Relaxed structures from a DFT study of O on C's site at the 90° Shockley partial in C (Fd-3m)

They can include metastable forms and reference structures, such as a clean host or a free molecule. Learned potentials proposed many of the starting structures, and made any amorphous part.

The defect in the dipole's cell (C575O, charge +2), relaxed in r2SCAN:
576
Lattice="12.3639 -12.4029 0.0097 13.8274 12.4029 -0.0127 0 0 10.0687" pbc="T T T"
C 12.923 -10.568 0.02
C 14.336 -10.036 0.019
C 9.908 -8.523 0.016
C 14.276 -8.493 0.013
C 11.361 -7.992 0.014
C 15.7 -7.961 0.008
C 6.918 -6.464 0.012
C 11.337 -6.44 0.01
C 15.685 -6.436 0.006
C 8.392 -5.929 0.004
C 12.797 -5.925 0.009
C 12.816 -4.379 0.007
C 17.138 -4.415 0.001
C 14.283 -3.873 0.003
C 18.582 -3.937 0.01
C 5.402 -3.85 0.004
C 9.896 -3.843 0.005
C 18.601 -2.417 0.011
C 22.824 -2.407 0.003
C 9.959 -2.288 0.007
C 14.351 -2.33 0
C 2.363 -1.816 0.018
C 11.476 -1.789 0.005
C 24.106 -0.302 0.006
C 2.2 -0.249 0.036
C 11.628 -0.243 0.015
C 22.573 0.223 0.005
C 0.71 0.265 0.02
C 4.981 0.317 0.048
C 13.115 0.261 0
C 13.253 1.806 0.002
C 22.359 1.773 0.021
C 4.833 1.893 0.007
C 8.998 1.931 0.016
C 19.253 2.216 0.021
C 14.743 2.313 -0.002
C 23.808 2.331 0.011
C 10.43 2.379 0.005
C 19.267 3.809 0.01
C 10.485 3.904 0.003
C 14.816 3.858 0
C 20.754 4.347 0.006
C 11.932 4.397 0.002
C 16.301 4.363 0
C 11.955 5.929 0.002
C 16.319 5.92 0.001
C 7.637 5.951 -0.005
C 9.078 6.442 0.009
C 13.401 6.44 0
C 17.789 6.44 0.002
C 9.073 7.956 0.019
C 13.385 7.981 0
C 17.769 8.007 -0.001
C 10.498 8.472 0.002
C 14.823 8.504 0
C 14.76 10.05 0.001
C 11.863 10.543 -0.004
C 20.025 -1.979 0.072
O 20.132 -0.508 0.192
C 8.775 0.448 0.172
C 7.273 0.459 0.842
C 6.946 1.946 1.138
C 7.661 -3.815 1.234
C 7.673 -2.233 1.203
C 9.263 -1.74 1.248
C 18.079 -0.32 1.228
C 15.293 0.241 1.235
C 15.446 1.784 1.25
C 8.327 2.477 1.247
C 5.482 4.461 1.229
C 10.752 -10.584 1.278
C 12.177 -10.049 1.277
C 12.107 -8.503 1.273
C 16.424 -8.468 1.261
C 9.148 -8.026 1.273
C 13.544 -7.981 1.271
C 9.127 -6.45 1.267
C 13.523 -6.439 1.267
C 17.841 -6.435 1.252
C 19.287 -5.95 1.262
C 6.178 -5.941 1.27
C 10.602 -5.926 1.269
C 14.969 -5.925 1.264
C 10.616 -4.365 1.266
C 14.988 -4.391 1.262
C 19.289 -4.446 1.27
C 6.17 -4.349 1.26
C 12.101 -3.86 1.266
C 16.44 -3.895 1.26
C 20.725 -3.94 1.3
C 16.496 -2.357 1.256
C 20.708 -2.412 1.336
C 3.132 -2.323 1.277
C 12.169 -2.313 1.266
C 17.947 -1.886 1.264
C 22.143 -1.895 1.277
C 4.591 -1.762 1.284
C 13.66 -1.808 1.259
C 22.191 -0.426 1.256
C 13.795 -0.263 1.252
C 4.438 -0.199 1.345
C 9.515 -0.189 1.31
C 24.753 0.249 1.261
C 2.893 0.293 1.307
C 10.973 0.284 1.281
C 19.92 1.676 1.31
C 11.101 1.833 1.267
C 2.712 1.856 1.271
C 21.546 2.224 1.276
C 12.566 2.33 1.262
C 16.975 2.276 1.25
C 4.101 2.404 1.26
C 17.031 3.833 1.256
C 21.492 3.82 1.266
C 12.636 3.873 1.26
C 8.346 3.962 1.256
C 18.528 4.331 1.269
C 9.784 4.429 1.26
C 14.102 4.379 1.259
C 9.799 5.941 1.265
C 14.126 5.924 1.259
C 18.534 5.92 1.262
C 11.236 6.443 1.261
C 15.586 6.439 1.259
C 11.225 7.97 1.263
C 15.568 7.993 1.259
C 12.652 8.49 1.259
C 17.022 8.525 1.259
C 12.597 10.027 1.257
C 14.01 10.565 1.259
C 13.872 12.133 1.261
C 19.512 0.174 1.484
C 7.37 -0.158 2.316
C 6.205 2.471 2.434
C 12.927 -10.567 2.537
C 14.338 -10.034 2.537
C 9.909 -8.524 2.532
C 14.276 -8.493 2.53
C 11.362 -7.993 2.53
C 15.7 -7.967 2.524
C 6.917 -6.466 2.528
C 11.338 -6.441 2.527
C 15.685 -6.441 2.522
C 8.391 -5.925 2.522
C 12.797 -5.925 2.525
C 17.123 -5.937 2.515
C 12.817 -4.38 2.523
C 17.135 -4.427 2.518
C 8.395 -4.34 2.512
C 18.575 -3.96 2.522
C 14.282 -3.873 2.52
C 5.433 -3.82 2.524
C 9.89 -3.836 2.525
C 18.592 -2.476 2.529
C 22.832 -2.41 2.546
C 9.942 -2.277 2.529
C 14.35 -2.331 2.517
C 5.392 -2.221 2.516
C 2.356 -1.818 2.532
C 11.47 -1.785 2.529
C 15.814 -1.834 2.512
C 7.021 -1.698 2.451
C 15.939 -0.286 2.498
C 24.122 -0.313 2.509
C 2.195 -0.248 2.543
C 11.621 -0.242 2.543
C 17.396 0.188 2.473
C 22.524 0.231 2.497
C 0.717 0.265 2.53
C 13.118 0.262 2.526
C 17.653 1.735 2.531
C 13.256 1.807 2.52
C 22.35 1.775 2.518
C 4.808 1.943 2.526
C 8.966 1.88 2.515
C 14.747 2.312 2.514
C 23.808 2.328 2.52
C 10.415 2.356 2.522
C 19.265 3.805 2.542
C 10.477 3.894 2.519
C 14.818 3.859 2.515
C 6.202 3.968 2.471
C 20.755 4.344 2.526
C 11.929 4.39 2.519
C 16.304 4.363 2.515
C 7.632 4.457 2.506
C 11.953 5.925 2.519
C 16.322 5.923 2.516
C 7.638 5.958 2.516
C 9.079 6.445 2.524
C 13.4 6.438 2.518
C 17.797 6.446 2.518
C 9.077 7.956 2.538
C 13.384 7.979 2.518
C 17.78 8.024 2.515
C 10.502 8.471 2.526
C 14.822 8.502 2.517
C 14.758 10.047 2.518
C 11.871 10.541 2.519
C 19.976 -1.937 2.632
C 8.822 0.319 2.552
C 19.252 2.212 2.575
C 5.029 0.446 2.699
C 19.669 -0.463 2.927
C 6.52 0.454 3.376
C 18.138 -0.448 3.608
C 6.849 1.934 3.67
C 10.746 -10.587 3.793
C 12.175 -10.052 3.794
C 12.106 -8.505 3.79
C 16.422 -8.463 3.788
C 9.159 -8.008 3.79
C 13.543 -7.982 3.788
C 9.135 -6.443 3.783
C 13.522 -6.441 3.785
C 17.843 -6.437 3.771
C 6.178 -5.942 3.786
C 10.605 -5.922 3.784
C 14.967 -5.928 3.781
C 19.285 -5.947 3.783
C 6.169 -4.352 3.78
C 10.619 -4.365 3.782
C 14.986 -4.396 3.779
C 19.291 -4.444 3.791
C 20.725 -3.953 3.812
C 12.103 -3.86 3.782
C 16.434 -3.903 3.776
C 7.657 -3.816 3.77
C 16.487 -2.378 3.773
C 20.72 -2.448 3.843
C 3.122 -2.332 3.784
C 12.173 -2.314 3.782
C 7.666 -2.23 3.752
C 17.924 -1.93 3.761
C 22.1 -1.894 3.789
C 4.559 -1.763 3.781
C 13.662 -1.807 3.777
C 9.224 -1.74 3.808
C 13.799 -0.262 3.778
C 21.972 -0.323 3.766
C 4.288 -0.193 3.843
C 15.284 0.243 3.764
C 2.843 0.287 3.811
C 10.924 0.29 3.816
C 24.749 0.25 3.779
C 11.092 1.834 3.785
C 15.439 1.788 3.774
C 2.708 1.859 3.789
C 12.564 2.329 3.778
C 16.959 2.287 3.773
C 21.588 2.296 3.798
C 4.1 2.42 3.787
C 8.291 2.396 3.757
C 17.025 3.84 3.776
C 21.525 3.849 3.784
C 8.329 3.925 3.765
C 12.635 3.872 3.777
C 18.523 4.341 3.786
C 9.774 4.411 3.775
C 14.102 4.378 3.775
C 5.484 4.456 3.75
C 9.793 5.932 3.78
C 14.126 5.923 3.776
C 18.532 5.923 3.778
C 11.235 6.434 3.777
C 15.586 6.437 3.775
C 11.226 7.959 3.781
C 15.566 7.99 3.775
C 12.652 8.489 3.778
C 17.018 8.52 3.774
C 12.599 10.029 3.781
C 14.013 10.565 3.777
C 13.876 12.132 3.772
C 9.37 -0.193 3.856
C 20.133 1.72 3.851
C 20.508 0.179 3.978
C 6.428 -0.178 4.831
C 14.276 -8.492 5.048
C 11.362 -7.991 5.049
C 15.7 -7.96 5.043
C 6.919 -6.464 5.046
C 11.338 -6.439 5.045
C 15.687 -6.435 5.04
C 8.393 -5.927 5.039
C 12.797 -5.924 5.043
C 17.128 -5.929 5.033
C 12.817 -4.379 5.041
C 17.144 -4.41 5.036
C 8.399 -4.349 5.028
C 14.283 -3.873 5.038
C 18.591 -3.926 5.046
C 5.402 -3.85 5.039
C 9.896 -3.842 5.039
C 22.829 -2.422 5.042
C 5.343 -2.293 5.029
C 9.959 -2.287 5.041
C 14.351 -2.329 5.034
C 11.476 -1.789 5.039
C 15.823 -1.834 5.025
C 6.797 -1.725 4.963
C 15.987 -0.292 4.995
C 24.093 -0.29 5.032
C 11.628 -0.243 5.049
C 17.541 0.195 4.952
C 22.645 0.193 5.002
C 13.114 0.261 5.034
C 17.693 1.74 5.003
C 13.253 1.807 5.036
C 22.371 1.763 5.05
C 4.833 1.893 5.042
C 14.743 2.314 5.032
C 23.809 2.332 5.047
C 10.43 2.379 5.038
C 6.207 2.451 4.967
C 19.266 3.813 5.045
C 10.485 3.905 5.037
C 14.816 3.859 5.034
C 6.197 3.957 4.999
C 7.63 4.445 5.021
C 11.932 4.397 5.036
C 16.301 4.363 5.034
C 20.754 4.35 5.04
C 7.637 5.948 5.028
C 11.955 5.928 5.037
C 16.319 5.92 5.035
C 9.079 6.438 5.041
C 13.401 6.44 5.036
C 17.789 6.439 5.036
C 13.385 7.98 5.037
C 17.769 8.007 5.033
C 10.502 8.462 5.034
C 14.823 8.504 5.036
C 14.76 10.05 5.039
C 11.859 10.541 5.033
C 12.924 -10.568 5.057
C 14.336 -10.036 5.055
C 9.91 -8.522 5.051
C 18.629 -2.398 5.051
C 20.072 -1.935 5.136
C 2.363 -1.816 5.054
C 2.199 -0.249 5.073
C 0.709 0.266 5.061
C 4.98 0.317 5.083
C 8.997 1.931 5.05
C 19.254 2.229 5.059
C 9.076 7.947 5.053
C 8.775 0.448 5.207
C 20.399 -0.458 5.424
C 7.273 0.459 5.877
C 21.894 -0.449 6.136
C 7.674 -2.233 6.238
C 18.085 -0.321 6.249
C 6.946 1.945 6.173
C 10.748 -10.586 6.312
C 12.174 -10.051 6.313
C 12.106 -8.504 6.308
C 16.423 -8.47 6.295
C 9.146 -8.026 6.307
C 13.543 -7.981 6.305
C 9.127 -6.45 6.301
C 13.523 -6.44 6.301
C 17.84 -6.439 6.286
C 19.283 -5.957 6.295
C 6.178 -5.94 6.304
C 10.601 -5.926 6.303
C 14.969 -5.925 6.298
C 19.288 -4.458 6.303
C 10.616 -4.365 6.301
C 14.989 -4.391 6.296
C 6.17 -4.349 6.294
C 20.719 -3.971 6.339
C 12.101 -3.86 6.3
C 16.44 -3.894 6.292
C 7.661 -3.815 6.269
C 16.499 -2.357 6.287
C 3.131 -2.323 6.312
C 12.169 -2.313 6.3
C 17.948 -1.881 6.29
C 22.115 -1.944 6.298
C 4.59 -1.762 6.319
C 13.659 -1.807 6.293
C 9.263 -1.74 6.283
C 13.795 -0.263 6.286
C 9.515 -0.189 6.345
C 15.292 0.242 6.268
C 24.738 0.247 6.297
C 2.89 0.293 6.343
C 10.973 0.284 6.315
C 11.101 1.834 6.301
C 15.446 1.784 6.283
C 2.712 1.855 6.306
C 21.534 2.22 6.307
C 12.565 2.331 6.297
C 16.974 2.278 6.283
C 4.1 2.403 6.295
C 8.327 2.476 6.281
C 17.03 3.835 6.29
C 21.491 3.818 6.297
C 12.636 3.873 6.295
C 8.346 3.962 6.29
C 18.526 4.337 6.303
C 9.784 4.428 6.295
C 14.102 4.379 6.293
C 5.48 4.459 6.263
C 9.799 5.939 6.299
C 14.125 5.924 6.294
C 18.533 5.922 6.297
C 11.236 6.441 6.297
C 15.586 6.44 6.293
C 11.224 7.967 6.298
C 15.567 7.993 6.294
C 12.649 8.492 6.295
C 17.021 8.525 6.294
C 12.591 10.032 6.293
C 14.003 10.566 6.296
C 13.854 12.136 6.3
C 20.718 -2.478 6.369
C 4.437 -0.2 6.38
C 19.897 1.697 6.356
C 19.538 0.16 6.462
C 7.371 -0.158 7.351
C 17.121 -5.94 7.548
C 8.394 -4.34 7.546
C 14.349 -2.331 7.55
C 15.813 -1.834 7.543
C 7.021 -1.698 7.486
C 15.94 -0.285 7.53
C 24.033 -0.296 7.533
C 17.398 0.19 7.495
C 22.486 0.202 7.501
C 22.335 1.762 7.544
C 8.966 1.88 7.55
C 14.747 2.312 7.548
C 6.205 2.47 7.469
C 6.201 3.966 7.505
C 16.303 4.364 7.55
C 7.631 4.455 7.541
C 17.779 8.024 7.55
C 12.923 -10.568 7.571
C 14.336 -10.035 7.572
C 9.903 -8.528 7.565
C 14.275 -8.494 7.564
C 11.359 -7.995 7.564
C 15.699 -7.968 7.559
C 6.917 -6.466 7.562
C 11.336 -6.442 7.561
C 15.684 -6.443 7.556
C 8.39 -5.925 7.556
C 12.796 -5.926 7.56
C 12.816 -4.381 7.557
C 17.133 -4.429 7.551
C 18.571 -3.965 7.552
C 14.282 -3.873 7.554
C 5.433 -3.82 7.558
C 9.89 -3.836 7.56
C 18.588 -2.481 7.555
C 22.821 -2.403 7.565
C 9.942 -2.277 7.564
C 5.391 -2.221 7.551
C 19.972 -1.953 7.647
C 2.353 -1.818 7.567
C 11.47 -1.785 7.564
C 2.189 -0.248 7.579
C 11.622 -0.242 7.578
C 0.706 0.265 7.564
C 8.823 0.319 7.587
C 13.118 0.262 7.561
C 17.652 1.739 7.562
C 13.256 1.807 7.554
C 4.808 1.942 7.561
C 19.238 2.231 7.6
C 23.796 2.322 7.551
C 10.416 2.356 7.557
C 19.26 3.812 7.58
C 10.477 3.894 7.554
C 14.818 3.859 7.55
C 20.752 4.345 7.559
C 11.929 4.391 7.554
C 11.952 5.925 7.554
C 16.322 5.924 7.551
C 7.637 5.954 7.551
C 9.08 6.438 7.563
C 13.399 6.438 7.553
C 17.796 6.447 7.553
C 9.076 7.944 7.574
C 13.382 7.98 7.553
C 10.497 8.47 7.561
C 14.82 8.502 7.552
C 14.754 10.049 7.551
C 11.848 10.547 7.55
C 5.029 0.445 7.733
C 19.651 -0.471 7.893
C 6.52 0.454 8.41
C 18.13 -0.448 8.633
C 6.849 1.934 8.704
C 10.735 -10.588 8.825
C 12.17 -10.054 8.827
C 12.103 -8.507 8.824
C 16.422 -8.464 8.822
C 9.156 -8.012 8.823
C 13.541 -7.984 8.822
C 9.133 -6.444 8.817
C 13.521 -6.442 8.819
C 17.841 -6.439 8.805
C 19.283 -5.951 8.817
C 6.177 -5.942 8.82
C 10.604 -5.923 8.818
C 14.966 -5.929 8.815
C 6.169 -4.352 8.814
C 10.619 -4.365 8.816
C 14.985 -4.398 8.813
C 19.285 -4.449 8.822
C 20.719 -3.959 8.846
C 12.103 -3.86 8.816
C 16.431 -3.905 8.808
C 7.657 -3.816 8.804
C 16.482 -2.38 8.804
C 3.121 -2.332 8.817
C 12.173 -2.314 8.816
C 7.666 -2.23 8.786
C 17.916 -1.933 8.785
C 22.083 -1.889 8.823
C 4.559 -1.763 8.815
C 13.662 -1.807 8.811
C 9.224 -1.74 8.842
C 13.8 -0.262 8.813
C 21.923 -0.329 8.811
C 15.286 0.243 8.797
C 2.842 0.287 8.844
C 24.716 0.251 8.8
C 11.092 1.833 8.82
C 15.44 1.788 8.809
C 2.707 1.859 8.823
C 12.564 2.329 8.813
C 16.958 2.287 8.805
C 21.58 2.29 8.827
C 4.1 2.419 8.821
C 8.291 2.396 8.792
C 17.024 3.84 8.811
C 21.519 3.846 8.817
C 8.329 3.925 8.8
C 12.635 3.872 8.812
C 18.522 4.344 8.822
C 9.774 4.41 8.812
C 14.102 4.378 8.81
C 5.483 4.455 8.784
C 9.793 5.931 8.817
C 14.125 5.923 8.81
C 18.531 5.924 8.815
C 11.233 6.437 8.814
C 15.585 6.437 8.81
C 11.223 7.965 8.813
C 15.565 7.99 8.809
C 12.649 8.492 8.811
C 17.017 8.521 8.808
C 12.593 10.034 8.807
C 14.008 10.567 8.81
C 13.86 12.132 8.808
C 20.705 -2.449 8.863
C 4.288 -0.193 8.877
C 9.37 -0.193 8.891
C 20.475 0.18 8.886
C 10.924 0.29 8.85
C 20.115 1.718 8.871
C 6.428 -0.178 9.865
C 6.797 -1.725 9.997
C 15.987 -0.292 10.031
C 17.541 0.195 9.988
C 17.691 1.737 10.038
C 6.207 2.451 10.001
C 6.197 3.958 10.034
C 17.126 -5.931 10.067
C 8.399 -4.35 10.062
C 5.343 -2.293 10.063
C 15.823 -1.834 10.06
C 7.631 4.447 10.056
